Relaxed point defects in ScZrW2MoC5 (Pmn21)

Each is one defect in a periodic cell, named by the atoms that it adds and removes. Nearby atoms may have rearranged, and its site needn't be the most stable one. Unless it was free, the lattice is the bulk crystal's, which may come from another functional.

Cu in place of one Sc atom (C40CuMo8Sc7W16Zr8), relaxed in r2SCAN:
80
Lattice="0 -13.5302 0 -6.1454 13.5302 5.32 -6.1454 13.5302 -5.32" pbc="T T T"
Cu -6.143 2.766 -5.314
Zr -6.142 10.852 -5.318
C -6.142 1.258 -3.605
Mo -6.142 5.388 -3.556
W -6.142 8.175 -3.536
C -6.142 12.274 -3.537
Sc -4.606 -2.675 -2.658
Zr -4.627 2.69 -2.706
Sc -7.679 10.855 -2.658
Zr -7.658 16.22 -2.706
C -3.071 -6.767 -1.774
C -3.07 -4.131 -1.787
W -3.081 -0.012 -1.781
C -6.142 4.123 -1.767
C -3.067 4.125 -1.75
C -9.213 6.763 -1.775
C -6.142 6.764 -1.772
C -9.214 9.4 -1.787
C -6.142 9.4 -1.785
W -9.204 13.519 -1.78
W -6.142 13.523 -1.765
C -9.218 17.655 -1.75
W -1.533 -8.162 -0.871
Mo -1.531 -5.374 -0.898
C -4.609 -1.265 -0.892
C -1.539 -1.264 -0.896
C -1.502 1.239 -0.858
C -4.6 1.265 -0.888
W -7.681 5.354 -0.874
W -4.604 5.354 -0.874
Mo -7.677 8.15 -0.899
Mo -4.608 8.151 -0.899
C -10.746 12.266 -0.896
C -7.676 12.266 -0.892
C -10.783 14.77 -0.858
C -7.684 14.795 -0.888
W -10.751 18.898 -0.871
Mo -10.754 21.686 -0.898
Zr -3.07 -2.686 0.002
Sc -6.142 2.673 0.002
Sc -3.033 2.672 0.003
Zr -9.214 10.844 0.002
Zr -6.142 10.845 0.001
Sc -9.253 16.202 0.003
C -1.509 -9.381 0.859
C -1.532 -6.755 0.887
C -1.534 -4.125 0.904
W -4.606 0.014 0.889
W -1.536 0.009 0.89
C -7.684 4.129 0.883
C -4.6 4.129 0.883
C -7.678 6.767 0.889
C -4.607 6.767 0.889
C -7.679 9.399 0.904
C -4.606 9.399 0.904
W -10.748 13.539 0.89
W -7.679 13.544 0.889
C -10.776 17.68 0.859
C -10.753 20.305 0.887
C -10.751 22.935 0.904
W -3.07 -5.359 1.788
C -3.068 -1.265 1.778
C -6.142 1.275 1.782
C -3.068 1.273 1.764
Mo -6.142 5.37 1.756
Mo -3.071 5.376 1.764
W -9.214 8.171 1.788
W -6.142 8.168 1.788
C -9.216 12.265 1.778
C -6.142 12.266 1.778
C -9.217 14.804 1.764
Mo -9.213 18.905 1.764
Sc -4.606 -2.676 2.662
Zr -4.624 2.679 2.716
Sc -7.678 10.854 2.662
Zr -7.661 16.209 2.716
C -6.143 6.765 3.549
C -6.142 9.402 3.534
W -6.142 13.517 3.538
C -6.142 4.147 3.601

Cu in place of one Zr atom (C40CuMo8Sc8W16Zr7), relaxed in r2SCAN:
80
Lattice="0 -13.5302 0 -6.1454 13.5302 5.32 -6.1454 13.5302 -5.32" pbc="T T T"
Sc -6.142 2.668 -5.318
Mo -6.142 5.378 -3.56
C -6.142 12.301 -3.594
C -6.142 1.269 -3.548
W -6.142 8.167 -3.533
Sc -4.636 -2.668 -2.707
Zr -4.606 2.692 -2.658
Sc -7.648 10.862 -2.707
Zr -7.679 16.222 -2.658
C -3.07 -6.766 -1.771
C -3.063 -4.12 -1.784
W -3.079 -0.002 -1.782
C -6.142 4.136 -1.756
C -3.07 4.137 -1.756
C -9.215 6.765 -1.771
C -6.142 6.766 -1.772
C -9.221 9.41 -1.784
C -6.142 9.413 -1.796
W -9.206 13.529 -1.782
W -6.142 13.519 -1.763
C -9.215 17.667 -1.756
W -1.53 -8.168 -0.869
Mo -1.529 -5.378 -0.889
C -4.596 -1.27 -0.896
C -1.485 -1.243 -0.864
C -4.607 1.262 -0.88
C -1.538 1.26 -0.887
W -7.678 5.37 -0.873
W -4.607 5.37 -0.873
Mo -7.681 8.165 -0.897
Mo -4.604 8.165 -0.897
C -10.8 12.287 -0.865
C -7.689 12.26 -0.896
C -10.746 14.79 -0.887
C -7.677 14.793 -0.88
W -10.755 18.893 -0.869
Mo -10.756 21.682 -0.889
Zr -2.994 -2.671 -0.002
Sc -6.142 2.679 0
Sc -3.07 2.678 0.001
Zr -9.29 10.859 -0.002
Zr -6.142 10.854 -0.001
Sc -9.214 16.208 0.001
C -1.536 -9.399 0.875
C -1.529 -6.766 0.888
C -1.516 -4.159 0.893
W -4.605 0.01 0.887
W -1.531 0.007 0.889
C -7.677 4.138 0.875
C -4.607 4.138 0.875
C -7.679 6.775 0.892
C -4.606 6.775 0.893
C -7.684 9.409 0.908
C -4.601 9.409 0.908
W -10.753 13.537 0.889
W -7.68 13.541 0.887
C -10.749 17.661 0.875
C -10.755 20.294 0.888
C -10.768 22.902 0.893
W -3.074 -5.347 1.793
C -3.066 -1.261 1.776
C -6.142 1.276 1.765
C -3.068 1.275 1.766
Mo -6.142 5.385 1.764
Mo -3.072 5.384 1.765
W -9.211 8.183 1.793
W -6.142 8.19 1.785
C -9.219 12.269 1.776
C -6.142 12.265 1.792
C -9.216 14.806 1.766
Mo -9.213 18.914 1.765
Sc -4.634 -2.664 2.708
Zr -4.607 2.692 2.662
Sc -7.651 10.866 2.708
Zr -7.678 16.222 2.662
W -6.142 13.521 3.538
C -6.142 4.133 3.564
C -6.142 6.759 3.557
C -6.142 9.367 3.557
Cu -6.142 10.652 5.311

Cu in place of one W atom (C40CuMo8Sc8W15Zr8), relaxed in r2SCAN:
80
Lattice="0 -13.5302 0 -6.1454 13.5302 5.32 -6.1454 13.5302 -5.32" pbc="T T T"
Sc -6.142 2.696 -5.314
Mo -6.142 5.513 -3.558
C -6.142 1.273 -3.55
Cu -6.143 8.362 -3.519
C -6.142 12.248 -3.536
Sc -4.605 -2.699 -2.658
Zr -4.606 2.712 -2.66
Sc -7.68 10.832 -2.658
Zr -7.678 16.242 -2.66
C -3.069 -4.136 -1.79
W -3.07 -0.008 -1.773
C -3.07 4.119 -1.755
C -6.142 4.156 -1.769
C -9.201 6.773 -1.784
C -3.084 6.773 -1.784
C -9.215 9.394 -1.79
W -9.214 13.523 -1.773
W -6.142 13.521 -1.776
C -9.215 17.65 -1.755
C -6.142 6.672 -1.65
C -6.142 9.373 -1.712
W -1.544 -8.169 -0.888
Mo -1.556 -5.368 -0.894
C -4.606 -1.267 -0.896
C -1.528 -1.269 -0.89
C -4.605 1.263 -0.884
C -1.531 1.261 -0.874
W -7.672 5.361 -0.862
W -4.612 5.36 -0.862
Mo -7.658 8.149 -0.885
Mo -4.627 8.149 -0.885
C -10.756 12.261 -0.89
C -7.678 12.263 -0.896
C -10.754 14.791 -0.874
C -7.68 14.793 -0.884
W -10.74 18.891 -0.888
Mo -10.729 21.692 -0.894
Zr -3.078 -2.644 -0.002
Sc -6.142 2.674 0.001
Sc -3.067 2.679 0.003
Zr -9.206 10.887 -0.002
Zr -6.142 10.865 0.022
Sc -9.218 16.209 0.003
C -1.653 -6.837 0.816
C -10.631 20.223 0.816
C -1.525 -9.371 0.877
C -1.584 -4.155 0.873
W -4.603 0.01 0.89
W -1.529 0.005 0.895
C -7.675 4.116 0.877
C -4.609 4.116 0.877
C -7.662 6.758 0.891
C -4.623 6.758 0.89
C -7.684 9.402 0.902
C -4.601 9.402 0.902
W -10.756 13.535 0.895
W -7.681 13.541 0.89
C -10.759 17.69 0.877
C -10.7 22.905 0.873
W -3.075 -5.357 1.758
C -3.065 -1.269 1.786
C -6.142 1.262 1.769
C -3.064 1.267 1.77
Mo -6.142 5.367 1.775
Mo -3.083 5.376 1.755
W -9.209 8.173 1.758
W -6.142 8.159 1.78
C -9.219 12.262 1.786
C -6.142 12.267 1.779
C -9.221 14.797 1.77
Mo -9.201 18.907 1.755
Sc -4.604 -2.67 2.664
Zr -4.606 2.689 2.664
Sc -7.68 10.861 2.664
Zr -7.679 16.22 2.664
C -6.143 6.784 3.538
C -6.142 9.399 3.546
C -6.142 4.116 3.568
W -6.142 13.519 3.554
Zr -6.142 10.829 5.314

Cu in place of one Mo atom (C40CuMo7Sc8W16Zr8), relaxed in r2SCAN:
80
Lattice="0 -13.5302 0 -6.1454 13.5302 5.32 -6.1454 13.5302 -5.32" pbc="T T T"
Zr -6.142 10.816 -5.315
Cu -6.143 5.202 -3.553
C -6.142 1.281 -3.549
W -6.142 8.044 -3.537
C -6.142 12.265 -3.541
Sc -4.608 -2.692 -2.66
Zr -4.601 2.705 -2.655
Sc -7.677 10.838 -2.66
Zr -7.684 16.235 -2.655
C -3.07 -4.114 -1.785
W -6.142 -0.001 -1.776
W -3.07 -0.004 -1.774
C -3.068 4.137 -1.758
C -9.201 6.744 -1.781
C -3.083 6.744 -1.781
C -9.215 9.417 -1.785
C -6.142 9.379 -1.792
W -9.214 13.526 -1.774
C -9.216 17.668 -1.758
C -6.142 4.16 -1.71
C -6.142 6.84 -1.664
W -1.553 -8.174 -0.872
Mo -1.549 -5.372 -0.906
C -4.604 -1.263 -0.895
C -1.53 -1.265 -0.886
C -4.605 1.271 -0.883
C -1.529 1.271 -0.879
Mo -7.668 8.158 -0.895
Mo -4.617 8.158 -0.895
C -10.754 12.265 -0.886
C -7.681 12.267 -0.895
C -10.755 14.801 -0.879
C -7.68 14.802 -0.883
W -10.731 18.886 -0.872
Mo -10.735 21.688 -0.906
W -7.664 5.369 -0.848
W -4.62 5.369 -0.848
Zr -3.067 -2.691 0.001
Sc -3.078 2.644 -0.002
Sc -6.142 2.657 0.015
Zr -9.218 10.84 0.001
Zr -6.142 10.845 0
Sc -9.206 16.174 -0.002
C -1.578 -9.369 0.85
C -1.635 -6.667 0.823
C -10.706 17.692 0.849
C -10.649 20.393 0.823
C -1.529 -4.152 0.904
W -4.603 0.012 0.888
W -1.53 0.013 0.89
C -7.685 4.129 0.872
C -4.6 4.129 0.872
C -7.665 6.79 0.893
C -4.62 6.79 0.893
C -7.677 9.415 0.906
C -4.607 9.415 0.906
W -10.754 13.543 0.89
W -7.681 13.542 0.888
C -10.755 22.909 0.904
Mo -3.082 5.372 1.741
Mo -9.202 18.903 1.741
W -3.082 -5.358 1.784
C -3.064 -1.258 1.78
C -6.142 1.271 1.767
C -3.066 1.275 1.771
Mo -6.142 5.389 1.759
W -9.202 8.173 1.784
W -6.142 8.181 1.799
C -9.221 12.272 1.78
C -6.142 12.276 1.776
C -9.218 14.805 1.771
Sc -4.606 -2.672 2.663
Zr -4.607 2.679 2.664
Sc -7.679 10.858 2.663
Zr -7.677 16.209 2.664
C -6.142 6.741 3.544
C -6.142 9.412 3.538
W -6.142 -0.005 3.552
C -6.142 4.13 3.58
Sc -6.142 2.689 5.317

Cu in place of one C atom (C39CuMo8Sc8W16Zr8), relaxed in r2SCAN:
80
Lattice="0 -13.5302 0 -6.1454 13.5302 5.32 -6.1454 13.5302 -5.32" pbc="T T T"
W -6.144 8.247 -3.736
Mo -6.144 5.327 -3.644
C -6.142 1.264 -3.549
C -6.142 12.261 -3.539
Sc -4.6 -2.667 -2.662
Zr -4.612 2.691 -2.655
Sc -7.685 10.865 -2.662
Zr -7.673 16.219 -2.655
C -3.035 -6.764 -1.753
C -3.045 -4.083 -1.78
W -3.079 -0.008 -1.775
Cu -6.137 6.899 -1.754
C -6.142 9.083 -1.781
C -9.239 9.448 -1.779
W -9.207 13.522 -1.774
W -6.142 13.509 -1.774
C -9.249 20.296 -1.755
C -3.059 4.097 -1.749
C -6.142 4.186 -1.745
C -9.225 17.627 -1.748
W -1.525 -8.176 -0.891
Mo -1.516 -5.367 -0.93
C -4.615 -1.27 -0.895
C -1.533 -1.246 -0.896
C -4.612 1.261 -0.88
C -1.531 1.255 -0.883
C -10.752 12.284 -0.896
C -7.67 12.26 -0.895
C -10.754 14.785 -0.883
C -7.673 14.791 -0.88
W -10.759 18.884 -0.891
Mo -10.768 21.693 -0.93
W -7.764 5.304 -0.822
W -4.518 5.304 -0.819
Mo -7.858 8.224 -0.802
Mo -4.423 8.225 -0.798
Zr -3.067 -2.647 0.004
Sc -6.142 2.677 -0.001
Sc -3.063 2.653 0.004
Zr -6.142 10.844 0.019
Zr -9.217 10.882 0.004
Sc -9.221 16.184 0.005
C -1.518 -6.762 0.841
C -10.768 20.299 0.841
C -1.527 -9.426 0.862
C -1.532 -4.08 0.881
W -4.61 0.006 0.879
W -1.531 0.012 0.897
C -7.701 4.111 0.888
C -4.584 4.111 0.889
C -7.728 6.767 0.921
C -4.555 6.767 0.923
C -7.704 9.43 0.934
C -4.582 9.432 0.935
W -10.754 13.542 0.897
W -7.675 13.536 0.879
C -10.757 17.635 0.862
C -10.753 22.979 0.881
W -3.057 -5.356 1.807
C -3.056 -1.264 1.788
C -6.142 1.259 1.757
C -3.063 1.26 1.771
Mo -6.142 5.384 1.772
Mo -3.056 5.375 1.778
W -9.228 8.174 1.806
W -6.142 8.177 1.799
C -9.229 12.266 1.788
C -6.142 12.257 1.756
C -9.222 14.79 1.771
Mo -9.228 18.905 1.777
Sc -4.605 -2.652 2.665
Zr -4.605 2.671 2.663
Sc -7.679 10.878 2.665
Zr -7.679 16.201 2.663
C -6.142 4.116 3.547
C -6.142 6.766 3.529
C -6.142 9.427 3.506
W -6.143 13.523 3.538
Sc -6.142 2.664 5.317
Zr -6.142 10.877 5.307
